Relaxed structures from a DFT study of the etch step (*O)3SiF + CHF3(g) → (*O)2SiF2 + *OCHF2 (CHF3 breaking the Si-O back bond) on amorphous SiO2 with 4.1 OH per nm²

They can include metastable forms, forms that only their symmetry keeps from distorting, and reference structures, such as a clean host or a free molecule. Many lattices were held, and may come from another functional. Learned potentials proposed many of the starting structures, and made any amorphous part.

A slab (1 C, 4 F, 12 H, 59 O and 29 Si atoms), relaxed in r2SCAN+rVV10 with the first 34 atoms held:
105
Lattice="12.0481 0 0 -0.1842 12.0409 0 0 0 25" pbc="T T F"
H 6.495 8.504 6
H 1.397 2.37 6.221
H 5.891 4.253 6.189
H 11.44 11.547 6.235
O 0.269 11.591 6.618
O 0.771 2.226 6.933
O 8.161 3.645 7.092
H 10.633 4.226 7.212
Si 6.606 3.958 7.436
Si 6.571 8.685 7.449
Si 0.771 0.764 7.654
O 7.192 10.182 7.744
H 2.94 4.14 7.884
Si 9.444 3.98 8.027
O 5.941 2.668 8.148
O 7.549 7.546 8.092
O 5.076 8.57 8.086
O 2.237 0.405 8.21
O 6.488 5.182 8.481
O 9.145 0.083 8.704
O 11.695 0.874 8.784
O 9.067 5.368 8.81
O 3.884 10.753 8.875
O 9.703 2.679 8.951
Si 7.654 6.183 8.968
Si 7.948 10.878 9.001
Si 3.326 0.06 9.347
Si 10.2 1.178 9.301
Si 4.285 9.267 9.312
O 8.806 9.659 9.647
O 2.968 8.441 9.835
O 6.863 11.426 10.101
O 5.329 9.28 10.562
O 2.308 11.819 10.685
Si 3.013 4.295 9.327
O 2.996 5.891 9.451
O 4.472 1.167 9.664
Si 5.362 2.522 9.669
O 4.388 3.758 9.987
O 1.816 3.572 10.151
O 7.34 6.416 10.541
Si 2.846 7.018 10.569
O 6.522 2.638 10.82
O 10.338 1.084 10.903
Si 9.196 9.474 11.216
O 1.404 6.781 11.276
O 11.742 3.258 11.541
O 10.686 9.995 11.484
O 4.137 7.02 11.563
O 9.054 3.187 11.749
Si 1.312 3.3 11.67
O 9.005 7.967 11.733
Si 7.101 11.49 11.703
Si 10.459 2.36 11.903
Si 4.961 8.39 11.907
Si 7.622 2.452 11.995
Si 7.663 7.077 11.979
Si 2.015 0.274 12.145
O 7.938 0.871 12.061
O 8.185 10.377 12.103
O 1.961 1.907 12.229
O 0.331 11.788 12.362
O 6.411 7.999 12.478
O 1.698 4.563 12.639
Si 1.168 6.108 12.741
O 5.846 11.326 12.713
Si 11.446 10.556 12.792
O 3.968 9.242 12.853
O 7.943 6.053 13.187
O 11.699 6.124 13.329
O 0.25 9.302 13.337
O 2.756 11.6 13.272
O 10.701 1.829 13.402
O 7.211 2.793 13.541
O 1.954 7.152 13.721
O 10.389 11.195 13.872
F 4.648 5.38 14.04
Si 3.356 10.25 13.962
Si 1.152 8.427 14.37
Si 5.927 11.292 14.361
Si 10.354 0.662 14.459
H 8.049 10.608 14.585
O 8.784 0.886 14.814
Si 7.439 1.787 14.8
Si 8.131 6.45 14.779
O 6.213 0.765 14.914
Si 11.26 6.457 14.889
O 9.709 6.811 14.943
O 2.273 9.469 14.889
O 7.159 10.353 14.858
O 4.565 10.681 14.936
H 7.218 8.578 15.001
F 4.723 3.606 15.29
C 4.548 4.937 15.3
O 7.185 7.646 15.267
O 0.11 7.739 15.405
F 3.286 5.175 15.724
O 11.296 0.763 15.763
H 7.996 4.373 15.76
O 11.538 5.164 15.834
O 7.654 5.267 15.753
H 5.28 5.425 15.944
F 7.503 2.669 16.109
H 11.351 1.601 16.23
H 0.38 5.062 16.181

A slab (1 C, 4 F, 12 H, 59 O and 29 Si atoms), relaxed in r2SCAN+rVV10 with the first 34 atoms held:
105
Lattice="12.0481 0 0 -0.1842 12.0409 0 0 0 25" pbc="T T F"
H 6.495 8.504 6
H 1.397 2.37 6.221
H 5.891 4.253 6.189
H 11.44 11.547 6.235
O 0.269 11.591 6.618
O 0.771 2.226 6.933
O 8.161 3.645 7.092
H 10.633 4.226 7.212
Si 6.606 3.958 7.436
Si 6.571 8.685 7.449
Si 0.771 0.764 7.654
O 7.192 10.182 7.744
H 2.94 4.14 7.884
Si 9.444 3.98 8.027
O 5.941 2.668 8.148
O 7.549 7.546 8.092
O 5.076 8.57 8.086
O 2.237 0.405 8.21
O 6.488 5.182 8.481
O 9.145 0.083 8.704
O 11.695 0.874 8.784
O 9.067 5.368 8.81
O 3.884 10.753 8.875
O 9.703 2.679 8.951
Si 7.654 6.183 8.968
Si 7.948 10.878 9.001
Si 3.326 0.06 9.347
Si 10.2 1.178 9.301
Si 4.285 9.267 9.312
O 8.806 9.659 9.647
O 2.968 8.441 9.835
O 6.863 11.426 10.101
O 5.329 9.28 10.562
O 2.308 11.819 10.685
Si 2.938 4.274 9.349
O 2.96 5.871 9.489
Si 5.333 2.523 9.64
O 4.485 1.147 9.658
O 4.31 3.709 9.994
O 1.712 3.58 10.186
O 7.341 6.461 10.524
Si 2.859 7.022 10.592
O 6.584 2.688 10.661
O 10.248 1.041 10.908
Si 9.278 9.517 11.195
O 1.449 6.797 11.353
O 10.825 9.885 11.401
O 4.167 7.032 11.565
Si 1.275 3.256 11.729
Si 7.154 11.531 11.706
O 11.709 3.07 11.779
O 8.995 8.041 11.755
O 9.033 3.144 11.91
Si 4.988 8.401 11.916
Si 10.372 2.2 12.04
Si 7.526 2.543 11.959
Si 7.686 7.107 11.955
O 8.397 10.565 12.067
Si 2.056 0.273 12.155
O 7.735 0.969 12.175
O 2.017 1.9 12.252
O 0.364 11.778 12.323
O 6.433 7.996 12.504
O 1.662 4.533 12.674
Si 11.644 10.411 12.69
O 5.984 11.122 12.748
Si 1.209 6.095 12.803
O 4.022 9.241 12.896
F 4.867 4.216 13.005
F 4.944 2.038 13.119
O 8.013 6.004 13.07
O 0.605 9.226 13.099
O 6.838 3.223 13.292
O 2.805 11.606 13.278
O 11.734 6.193 13.356
O 10.404 1.501 13.493
C 5.517 3.19 13.601
O 2.055 7.056 13.825
O 10.641 10.871 13.894
Si 3.441 10.289 13.987
Si 1.309 8.425 14.337
H 8.007 9.778 14.442
Si 6.142 11.013 14.373
Si 10.733 0.317 14.551
H 5.359 3.235 14.681
Si 8.347 6.208 14.656
O 9.697 7.117 14.773
O 7.12 9.787 14.826
Si 11.243 6.652 14.868
O 2.385 9.479 14.924
O 4.662 10.753 14.943
O 6.903 0.357 14.989
H 8.191 4.003 15.204
O 0.095 0.579 15.296
O 8.744 4.782 15.314
H 6.921 7.824 15.284
O 0.128 7.92 15.324
O 7.121 6.89 15.443
O 9.503 0.284 15.608
H 0.262 1.424 15.72
O 11.437 5.445 15.924
Si 8.043 0.746 16.049
H 10.637 4.909 16.027
F 7.984 2.319 16.192
F 7.724 0.151 17.463

A slab (1 C, 4 F, 12 H, 59 O and 29 Si atoms), relaxed in r2SCAN+rVV10 with the first 34 atoms held:
105
Lattice="12.0481 0 0 -0.1842 12.0409 0 0 0 25" pbc="T T F"
H 6.495 8.504 6
H 1.397 2.37 6.221
H 5.891 4.253 6.189
H 11.44 11.547 6.235
O 0.269 11.591 6.618
O 0.771 2.226 6.933
O 8.161 3.645 7.092
H 10.633 4.226 7.212
Si 6.606 3.958 7.436
Si 6.571 8.685 7.449
Si 0.771 0.764 7.654
O 7.192 10.182 7.744
H 2.94 4.14 7.884
Si 9.444 3.98 8.027
O 5.941 2.668 8.148
O 7.549 7.546 8.092
O 5.076 8.57 8.086
O 2.237 0.405 8.21
O 6.488 5.182 8.481
O 9.145 0.083 8.704
O 11.695 0.874 8.784
O 9.067 5.368 8.81
O 3.884 10.753 8.875
O 9.703 2.679 8.951
Si 7.654 6.183 8.968
Si 7.948 10.878 9.001
Si 3.326 0.06 9.347
Si 10.2 1.178 9.301
Si 4.285 9.267 9.312
O 8.806 9.659 9.647
O 2.968 8.441 9.835
O 6.863 11.426 10.101
O 5.329 9.28 10.562
O 2.308 11.819 10.685
Si 3.018 4.3 9.326
O 3.03 5.896 9.444
O 4.475 1.162 9.661
Si 5.363 2.516 9.667
O 4.384 3.747 9.991
O 1.805 3.602 10.147
O 7.316 6.426 10.532
Si 2.858 7.016 10.566
O 6.529 2.624 10.809
O 10.331 1.082 10.905
Si 9.199 9.473 11.216
O 1.413 6.77 11.26
O 11.731 3.256 11.536
O 10.68 10.01 11.498
O 4.142 7.023 11.57
Si 1.3 3.311 11.661
O 9.002 7.962 11.715
Si 7.099 11.481 11.705
O 9.045 3.17 11.78
Si 10.456 2.35 11.917
Si 4.961 8.397 11.912
Si 7.608 2.439 12.004
Si 7.656 7.081 11.964
Si 2.014 0.284 12.143
O 7.933 0.859 12.078
O 8.182 10.365 12.108
O 1.961 1.919 12.207
O 0.332 11.799 12.378
O 6.41 8 12.495
O 1.679 4.566 12.645
Si 1.169 6.122 12.735
O 5.85 11.292 12.715
Si 11.429 10.581 12.811
O 3.963 9.246 12.852
O 7.938 6.023 13.142
O 11.702 6.164 13.313
O 2.764 11.614 13.266
O 10.731 1.823 13.412
O 0.229 9.323 13.356
O 7.132 2.783 13.526
O 1.963 7.175 13.697
O 10.375 11.235 13.886
Si 3.356 10.263 13.959
Si 1.158 8.44 14.364
H 7.992 10.328 14.425
Si 5.942 11.239 14.365
Si 10.325 0.701 14.504
Si 8.254 6.383 14.714
O 9.695 7.139 14.74
Si 7.385 1.813 14.812
Si 11.198 6.562 14.838
O 6.232 0.709 14.913
O 8.777 1.003 14.866
O 2.267 9.492 14.884
O 7.13 10.243 14.853
O 4.561 10.668 14.942
F 1.8 1.649 15.247
H 7.007 8.217 15.192
H 0.693 3.343 15.283
F 2.677 3.632 15.427
O 7.102 7.274 15.39
O 0.136 7.742 15.407
O 8.497 5.019 15.553
C 1.594 2.911 15.722
O 11.294 5.259 15.789
H 0.014 0.649 15.936
O 11.134 0.892 15.881
H 7.776 4.463 15.867
H 10.431 4.876 16.013
F 7.253 2.731 16.094
F 1.485 2.819 17.049

A slab (1 C, 4 F, 12 H, 59 O and 29 Si atoms), relaxed in r2SCAN+rVV10 with the first 34 atoms held:
105
Lattice="12.0481 0 0 -0.1842 12.0409 0 0 0 25" pbc="T T F"
H 6.495 8.504 6
H 1.397 2.37 6.221
H 5.891 4.253 6.189
H 11.44 11.547 6.235
O 0.269 11.591 6.618
O 0.771 2.226 6.933
O 8.161 3.645 7.092
H 10.633 4.226 7.212
Si 6.606 3.958 7.436
Si 6.571 8.685 7.449
Si 0.771 0.764 7.654
O 7.192 10.182 7.744
H 2.94 4.14 7.884
Si 9.444 3.98 8.027
O 5.941 2.668 8.148
O 7.549 7.546 8.092
O 5.076 8.57 8.086
O 2.237 0.405 8.21
O 6.488 5.182 8.481
O 9.145 0.083 8.704
O 11.695 0.874 8.784
O 9.067 5.368 8.81
O 3.884 10.753 8.875
O 9.703 2.679 8.951
Si 7.654 6.183 8.968
Si 7.948 10.878 9.001
Si 3.326 0.06 9.347
Si 10.2 1.178 9.301
Si 4.285 9.267 9.312
O 8.806 9.659 9.647
O 2.968 8.441 9.835
O 6.863 11.426 10.101
O 5.329 9.28 10.562
O 2.308 11.819 10.685
Si 3.017 4.295 9.329
O 3 5.891 9.454
O 4.471 1.167 9.662
Si 5.365 2.519 9.673
O 4.392 3.758 9.985
O 1.817 3.579 10.155
O 7.311 6.419 10.531
Si 2.844 7.019 10.569
O 6.521 2.62 10.829
O 10.333 1.081 10.903
Si 9.199 9.465 11.213
O 1.396 6.79 11.268
O 11.725 3.265 11.529
O 10.69 9.974 11.493
O 4.13 7.022 11.571
Si 1.293 3.301 11.665
O 8.995 7.954 11.707
Si 7.104 11.48 11.704
O 9.042 3.175 11.758
Si 10.451 2.355 11.906
Si 4.958 8.393 11.91
Si 7.615 2.437 12.013
Si 7.652 7.075 11.963
Si 2.005 0.272 12.144
O 7.941 0.856 12.081
O 8.188 10.363 12.104
O 1.931 1.905 12.226
O 0.328 11.771 12.361
O 6.405 7.992 12.491
O 1.667 4.572 12.638
Si 1.142 6.124 12.732
O 5.855 11.292 12.715
Si 11.439 10.547 12.804
O 3.965 9.246 12.852
O 7.949 6.029 13.146
F 4.343 3.404 13.202
O 11.683 6.168 13.321
O 2.753 11.607 13.273
O 10.714 1.819 13.396
O 0.25 9.296 13.35
O 7.202 2.772 13.558
O 1.962 7.143 13.715
F 5.221 5.274 13.872
O 10.372 11.196 13.868
Si 3.357 10.259 13.962
C 4.388 4.285 14.213
H 3.392 4.671 14.433
Si 1.166 8.424 14.376
H 8.001 10.325 14.437
Si 5.951 11.237 14.364
Si 10.371 0.665 14.473
Si 8.237 6.411 14.717
Si 7.446 1.786 14.833
O 9.686 7.155 14.755
O 7.131 10.227 14.846
O 6.273 0.7 14.924
O 8.831 0.959 14.896
Si 11.183 6.564 14.85
O 2.284 9.467 14.89
O 4.564 10.676 14.939
H 7.011 8.267 15.165
F 4.9 3.66 15.287
O 7.091 7.323 15.372
O 0.139 7.732 15.418
O 8.454 5.056 15.581
O 11.369 0.735 15.737
H 7.724 4.483 15.836
O 11.251 5.264 15.808
H 10.37 4.911 16.012
F 7.365 2.686 16.131
H 11.469 1.565 16.21

A slab (1 C, 4 F, 12 H, 59 O and 29 Si atoms), relaxed in r2SCAN+rVV10 with the first 34 atoms held:
105
Lattice="12.0481 0 0 -0.1842 12.0409 0 0 0 25" pbc="T T F"
H 6.495 8.504 6
H 1.397 2.37 6.221
H 5.891 4.253 6.189
H 11.44 11.547 6.235
O 0.269 11.591 6.618
O 0.771 2.226 6.933
O 8.161 3.645 7.092
H 10.633 4.226 7.212
Si 6.606 3.958 7.436
Si 6.571 8.685 7.449
Si 0.771 0.764 7.654
O 7.192 10.182 7.744
H 2.94 4.14 7.884
Si 9.444 3.98 8.027
O 5.941 2.668 8.148
O 7.549 7.546 8.092
O 5.076 8.57 8.086
O 2.237 0.405 8.21
O 6.488 5.182 8.481
O 9.145 0.083 8.704
O 11.695 0.874 8.784
O 9.067 5.368 8.81
O 3.884 10.753 8.875
O 9.703 2.679 8.951
Si 7.654 6.183 8.968
Si 7.948 10.878 9.001
Si 3.326 0.06 9.347
Si 10.2 1.178 9.301
Si 4.285 9.267 9.312
O 8.806 9.659 9.647
O 2.968 8.441 9.835
O 6.863 11.426 10.101
O 5.329 9.28 10.562
O 2.308 11.819 10.685
Si 3.016 4.296 9.329
O 3 5.892 9.457
O 4.472 1.166 9.663
Si 5.365 2.519 9.673
O 4.391 3.758 9.984
O 1.815 3.583 10.157
O 7.312 6.421 10.532
Si 2.844 7.02 10.572
O 6.523 2.624 10.828
O 10.334 1.08 10.902
Si 9.198 9.464 11.212
O 1.398 6.795 11.274
O 11.726 3.263 11.53
O 10.689 9.978 11.484
O 4.131 7.023 11.573
Si 1.294 3.305 11.667
O 8.995 7.955 11.711
Si 7.104 11.482 11.703
O 9.046 3.174 11.763
Si 10.454 2.352 11.909
Si 4.959 8.394 11.91
Si 7.616 2.437 12.013
Si 7.651 7.075 11.965
Si 2.006 0.279 12.141
O 7.943 0.857 12.072
O 8.187 10.363 12.106
O 1.939 1.911 12.225
O 0.325 11.783 12.353
O 6.406 7.995 12.493
O 1.661 4.577 12.641
Si 1.14 6.129 12.737
O 5.855 11.297 12.715
Si 11.446 10.55 12.79
O 3.964 9.249 12.851
O 7.943 6.027 13.147
F 4.358 3.464 13.175
O 11.679 6.187 13.322
O 0.273 9.305 13.323
O 2.75 11.612 13.272
O 10.723 1.812 13.398
O 7.203 2.765 13.558
O 1.963 7.143 13.724
O 10.384 11.185 13.869
F 5.17 5.315 13.972
Si 3.357 10.264 13.959
C 4.37 4.277 14.245
Si 1.17 8.433 14.365
H 7.974 10.288 14.369
Si 5.949 11.239 14.364
Si 10.37 0.663 14.467
H 3.361 4.612 14.484
Si 8.238 6.4 14.721
Si 7.448 1.775 14.829
O 9.679 7.16 14.753
O 7.131 10.226 14.837
O 6.266 0.699 14.931
O 8.818 0.92 14.866
Si 11.182 6.585 14.853
O 2.281 9.478 14.89
O 4.562 10.678 14.939
H 7.001 8.246 15.173
F 4.901 3.601 15.277
O 7.091 7.305 15.387
O 0.124 7.773 15.408
O 8.471 5.043 15.572
O 11.354 0.893 15.723
H 7.748 4.465 15.835
O 11.297 5.31 15.831
H 10.456 4.865 16.008
F 7.391 2.672 16.131
H 11.426 0.221 16.403

A slab (1 C, 4 F, 12 H, 59 O and 29 Si atoms), relaxed in r2SCAN+rVV10 with the first 34 atoms held:
105
Lattice="12.0481 0 0 -0.1842 12.0409 0 0 0 25" pbc="T T F"
H 6.495 8.504 6
H 1.397 2.37 6.221
H 5.891 4.253 6.189
H 11.44 11.547 6.235
O 0.269 11.591 6.618
O 0.771 2.226 6.933
O 8.161 3.645 7.092
H 10.633 4.226 7.212
Si 6.606 3.958 7.436
Si 6.571 8.685 7.449
Si 0.771 0.764 7.654
O 7.192 10.182 7.744
H 2.94 4.14 7.884
Si 9.444 3.98 8.027
O 5.941 2.668 8.148
O 7.549 7.546 8.092
O 5.076 8.57 8.086
O 2.237 0.405 8.21
O 6.488 5.182 8.481
O 9.145 0.083 8.704
O 11.695 0.874 8.784
O 9.067 5.368 8.81
O 3.884 10.753 8.875
O 9.703 2.679 8.951
Si 7.654 6.183 8.968
Si 7.948 10.878 9.001
Si 3.326 0.06 9.347
Si 10.2 1.178 9.301
Si 4.285 9.267 9.312
O 8.806 9.659 9.647
O 2.968 8.441 9.835
O 6.863 11.426 10.101
O 5.329 9.28 10.562
O 2.308 11.819 10.685
Si 3.025 4.29 9.32
O 3.047 5.887 9.436
O 4.475 1.161 9.66
Si 5.363 2.512 9.662
O 4.387 3.743 10
O 1.813 3.566 10.118
O 7.333 6.411 10.539
Si 2.858 7.011 10.548
O 6.535 2.625 10.792
O 10.35 1.1 10.903
O 1.395 6.759 11.204
Si 9.173 9.485 11.224
O 11.752 3.278 11.533
O 10.642 10.045 11.515
Si 1.321 3.289 11.64
O 4.124 7.022 11.576
O 9.055 3.2 11.727
O 9.019 7.963 11.692
Si 7.085 11.503 11.711
Si 10.463 2.383 11.897
Si 4.977 8.383 11.915
Si 7.631 2.453 11.968
Si 7.698 7.062 11.975
Si 1.989 0.261 12.139
O 7.961 0.874 12.053
O 8.125 10.348 12.111
O 1.961 1.898 12.203
O 0.3 11.8 12.369
O 6.412 7.937 12.499
O 1.769 4.559 12.584
Si 1.168 6.086 12.664
O 5.825 11.398 12.728
Si 11.388 10.599 12.834
O 4.018 9.236 12.893
O 8.059 6.014 13.142
O 11.706 6.024 13.243
O 2.712 11.562 13.259
O 10.694 1.879 13.403
O 0.161 9.331 13.397
O 7.154 2.832 13.48
O 1.91 7.159 13.646
H 4.114 4.258 13.841
O 10.338 11.272 13.897
Si 3.329 10.233 13.972
Si 1.081 8.395 14.352
Si 5.872 11.38 14.384
Si 10.318 0.742 14.485
H 7.972 10.594 14.629
Si 8.356 6.459 14.706
O 8.753 1.014 14.841
Si 7.4 1.896 14.793
F 3.092 2.826 14.814
C 3.814 3.949 14.844
O 8.351 8.066 14.828
O 6.178 0.861 14.928
Si 11.432 6.164 14.873
H 7.545 8.593 14.922
O 2.241 9.413 14.867
O 7.067 10.428 14.922
O 4.501 10.76 14.945
O 9.862 6.011 15.103
O 0.049 7.609 15.34
F 3.06 4.913 15.423
F 4.879 3.745 15.626
O 0.071 4.94 15.682
O 7.262 5.801 15.685
O 11.264 0.847 15.783
H 7.21 4.848 15.808
H 1.02 4.965 15.836
F 7.431 2.889 16.021
H 11.384 1.706 16.198

A slab (1 C, 4 F, 12 H, 59 O and 29 Si atoms), relaxed in r2SCAN+rVV10 with the first 34 atoms held:
105
Lattice="12.0481 0 0 -0.1842 12.0409 0 0 0 25" pbc="T T F"
H 6.495 8.504 6
H 1.397 2.37 6.221
H 5.891 4.253 6.189
H 11.44 11.547 6.235
O 0.269 11.591 6.618
O 0.771 2.226 6.933
O 8.161 3.645 7.092
H 10.633 4.226 7.212
Si 6.606 3.958 7.436
Si 6.571 8.685 7.449
Si 0.771 0.764 7.654
O 7.192 10.182 7.744
H 2.94 4.14 7.884
Si 9.444 3.98 8.027
O 5.941 2.668 8.148
O 7.549 7.546 8.092
O 5.076 8.57 8.086
O 2.237 0.405 8.21
O 6.488 5.182 8.481
O 9.145 0.083 8.704
O 11.695 0.874 8.784
O 9.067 5.368 8.81
O 3.884 10.753 8.875
O 9.703 2.679 8.951
Si 7.654 6.183 8.968
Si 7.948 10.878 9.001
Si 3.326 0.06 9.347
Si 10.2 1.178 9.301
Si 4.285 9.267 9.312
O 8.806 9.659 9.647
O 2.968 8.441 9.835
O 6.863 11.426 10.101
O 5.329 9.28 10.562
O 2.308 11.819 10.685
Si 2.922 4.27 9.352
O 2.941 5.868 9.491
Si 5.329 2.529 9.634
O 4.481 1.154 9.66
O 4.302 3.715 10
O 1.699 3.575 10.19
O 7.352 6.474 10.527
O 6.587 2.73 10.638
Si 2.852 7.023 10.589
O 10.241 1.031 10.904
Si 9.301 9.552 11.192
O 1.448 6.804 11.363
O 10.864 9.865 11.369
O 4.17 7.018 11.555
Si 1.271 3.244 11.739
Si 7.159 11.522 11.718
O 11.709 3.045 11.806
O 8.985 8.089 11.776
O 9.032 3.102 11.935
Si 4.984 8.401 11.911
Si 7.505 2.557 11.954
Si 7.7 7.131 11.959
O 8.488 10.669 12.023
Si 10.375 2.162 12.064
Si 2.062 0.274 12.156
O 7.606 0.986 12.204
O 2.034 1.898 12.246
H 5.451 4.644 12.303
O 0.371 11.78 12.311
O 6.412 7.965 12.518
O 1.674 4.532 12.668
Si 11.668 10.397 12.665
Si 1.208 6.089 12.804
O 6.046 10.986 12.765
O 3.991 9.217 12.884
O 8.043 6 13.045
O 0.66 9.219 13.037
F 4.54 3.078 13.149
O 6.753 3.308 13.205
C 5.569 3.965 13.155
O 2.821 11.612 13.273
O 11.736 6.172 13.369
O 10.404 1.428 13.491
O 2.052 7.042 13.843
O 10.695 10.819 13.894
Si 3.455 10.292 13.978
F 5.455 4.687 14.31
Si 1.312 8.438 14.308
Si 6.207 10.885 14.405
Si 10.762 0.266 14.561
Si 8.36 6.101 14.647
Si 11.29 6.619 14.898
O 9.719 6.945 14.886
O 2.379 9.492 14.915
O 7.214 9.755 14.914
O 4.68 10.721 14.927
O 6.994 0.236 14.973
H 7.067 8.796 15.004
H 7.97 3.914 15.139
O 0.119 0.705 15.241
O 8.576 4.647 15.277
O 7.18 7.005 15.347
O 0.106 7.967 15.282
H 6.312 6.59 15.365
O 9.583 0.198 15.662
H 0.424 0.221 16.012
O 11.565 5.444 15.969
Si 8.096 0.607 16.076
F 8 2.17 16.274
H 0.413 5.26 16.256
F 7.58 11.993 17.463

A slab (1 C, 4 F, 12 H, 59 O and 29 Si atoms), relaxed in r2SCAN+rVV10 with the first 34 atoms held:
105
Lattice="12.0481 0 0 -0.1842 12.0409 0 0 0 25" pbc="T T F"
H 6.495 8.504 6
H 1.397 2.37 6.221
H 5.891 4.253 6.189
H 11.44 11.547 6.235
O 0.269 11.591 6.618
O 0.771 2.226 6.933
O 8.161 3.645 7.092
H 10.633 4.226 7.212
Si 6.606 3.958 7.436
Si 6.571 8.685 7.449
Si 0.771 0.764 7.654
O 7.192 10.182 7.744
H 2.94 4.14 7.884
Si 9.444 3.98 8.027
O 5.941 2.668 8.148
O 7.549 7.546 8.092
O 5.076 8.57 8.086
O 2.237 0.405 8.21
O 6.488 5.182 8.481
O 9.145 0.083 8.704
O 11.695 0.874 8.784
O 9.067 5.368 8.81
O 3.884 10.753 8.875
O 9.703 2.679 8.951
Si 7.654 6.183 8.968
Si 7.948 10.878 9.001
Si 3.326 0.06 9.347
Si 10.2 1.178 9.301
Si 4.285 9.267 9.312
O 8.806 9.659 9.647
O 2.968 8.441 9.835
O 6.863 11.426 10.101
O 5.329 9.28 10.562
O 2.308 11.819 10.685
Si 2.935 4.272 9.352
O 2.962 5.87 9.496
Si 5.335 2.522 9.641
O 4.486 1.147 9.659
O 4.306 3.704 9.998
O 1.702 3.588 10.187
O 7.346 6.469 10.527
Si 2.863 7.024 10.593
O 6.592 2.7 10.654
O 10.245 1.046 10.906
Si 9.293 9.526 11.191
O 1.452 6.803 11.358
O 10.85 9.869 11.374
O 4.167 7.037 11.571
Si 1.267 3.257 11.73
Si 7.162 11.511 11.713
O 11.703 3.069 11.794
O 9.004 8.051 11.757
O 9.026 3.129 11.943
Si 4.986 8.41 11.918
Si 7.518 2.528 11.96
Si 7.69 7.13 11.953
O 8.444 10.599 12.042
Si 2.047 0.283 12.147
Si 10.372 2.186 12.057
O 7.705 0.959 12.178
O 2.022 1.907 12.244
O 0.355 11.789 12.296
O 6.431 8.005 12.51
O 1.671 4.533 12.674
Si 11.656 10.409 12.663
Si 1.216 6.091 12.799
O 6.015 11.053 12.76
O 4.009 9.24 12.898
F 4.984 1.913 13.031
F 4.768 4.082 13.126
O 8.018 6.027 13.073
O 0.643 9.231 13.052
O 6.803 3.201 13.289
O 2.783 11.614 13.275
O 11.743 6.169 13.369
O 10.415 1.464 13.494
C 5.492 3.049 13.611
O 2.051 7.051 13.838
O 10.682 10.841 13.889
Si 3.437 10.307 13.978
Si 1.309 8.441 14.31
Si 6.165 10.954 14.396
Si 10.751 0.288 14.552
H 5.352 2.978 14.692
Si 8.343 6.134 14.657
Si 11.307 6.604 14.9
O 9.736 6.924 14.912
H 7.025 8.859 14.86
O 2.374 9.495 14.92
O 7.168 9.82 14.92
O 4.645 10.785 14.93
O 6.952 0.3 14.986
H 7.996 3.937 14.965
O 0.099 0.715 15.263
O 8.471 4.687 15.337
O 7.141 7.053 15.3
O 0.114 7.955 15.294
O 9.558 0.215 15.641
H 0.401 0.195 16.011
O 11.583 5.423 15.969
Si 8.081 0.625 16.08
H 0.436 5.207 16.214
F 7.993 2.182 16.318
H 7.101 7.072 16.261
F 7.569 11.977 17.453

A slab (1 C, 4 F, 12 H, 59 O and 29 Si atoms), relaxed in r2SCAN+rVV10 with the first 34 atoms held:
105
Lattice="12.0481 0 0 -0.1842 12.0409 0 0 0 25" pbc="T T F"
H 6.495 8.504 6
H 1.397 2.37 6.221
H 5.891 4.253 6.189
H 11.44 11.547 6.235
O 0.269 11.591 6.618
O 0.771 2.226 6.933
O 8.161 3.645 7.092
H 10.633 4.226 7.212
Si 6.606 3.958 7.436
Si 6.571 8.685 7.449
Si 0.771 0.764 7.654
O 7.192 10.182 7.744
H 2.94 4.14 7.884
Si 9.444 3.98 8.027
O 5.941 2.668 8.148
O 7.549 7.546 8.092
O 5.076 8.57 8.086
O 2.237 0.405 8.21
O 6.488 5.182 8.481
O 9.145 0.083 8.704
O 11.695 0.874 8.784
O 9.067 5.368 8.81
O 3.884 10.753 8.875
O 9.703 2.679 8.951
Si 7.654 6.183 8.968
Si 7.948 10.878 9.001
Si 3.326 0.06 9.347
Si 10.2 1.178 9.301
Si 4.285 9.267 9.312
O 8.806 9.659 9.647
O 2.968 8.441 9.835
O 6.863 11.426 10.101
O 5.329 9.28 10.562
O 2.308 11.819 10.685
Si 2.939 4.271 9.352
O 2.97 5.868 9.491
Si 5.337 2.52 9.639
O 4.484 1.148 9.656
O 4.311 3.705 10.011
O 1.71 3.58 10.185
O 7.342 6.462 10.525
O 6.595 2.686 10.647
Si 2.86 7.022 10.59
O 10.254 1.04 10.906
Si 9.279 9.521 11.195
O 1.45 6.794 11.349
O 10.828 9.888 11.394
O 4.169 7.029 11.565
Si 1.278 3.254 11.731
Si 7.154 11.534 11.708
O 11.715 3.066 11.791
O 8.997 8.045 11.756
O 9.043 3.138 11.912
Si 4.989 8.403 11.916
Si 10.379 2.192 12.048
Si 7.533 2.548 11.952
Si 7.689 7.11 11.957
O 8.4 10.571 12.065
Si 2.059 0.275 12.157
O 7.73 0.974 12.174
O 2.031 1.901 12.243
O 0.366 11.782 12.328
O 6.433 7.997 12.503
O 1.69 4.535 12.663
Si 11.648 10.41 12.684
Si 1.214 6.092 12.8
O 5.986 11.121 12.75
O 4.017 9.238 12.894
H 4.926 4.057 12.979
F 4.93 2.054 13.118
O 8.003 6.004 13.07
O 0.616 9.226 13.082
O 6.811 3.265 13.234
O 11.74 6.184 13.349
O 2.806 11.606 13.278
O 10.41 1.477 13.491
C 5.476 3.261 13.492
O 2.062 7.057 13.816
O 10.648 10.854 13.895
Si 3.444 10.29 13.986
Si 1.309 8.423 14.325
Si 6.145 11.019 14.378
H 8.018 9.799 14.474
Si 10.725 0.306 14.558
Si 8.337 6.203 14.662
F 5.309 3.378 14.821
O 9.696 7.101 14.76
O 7.119 9.79 14.829
Si 11.242 6.643 14.861
O 2.376 9.486 14.92
O 4.665 10.746 14.944
O 6.907 0.361 14.991
O 0.05 0.731 15.296
H 8.1 4.042 15.335
O 8.72 4.778 15.322
H 6.93 7.845 15.274
O 0.122 7.923 15.306
O 7.116 6.908 15.436
O 9.491 0.212 15.606
O 11.456 5.451 15.923
H 10.692 4.864 16.016
H 0.349 0.234 16.061
Si 8.047 0.724 16.06
F 8.046 2.292 16.223
F 7.716 0.113 17.464
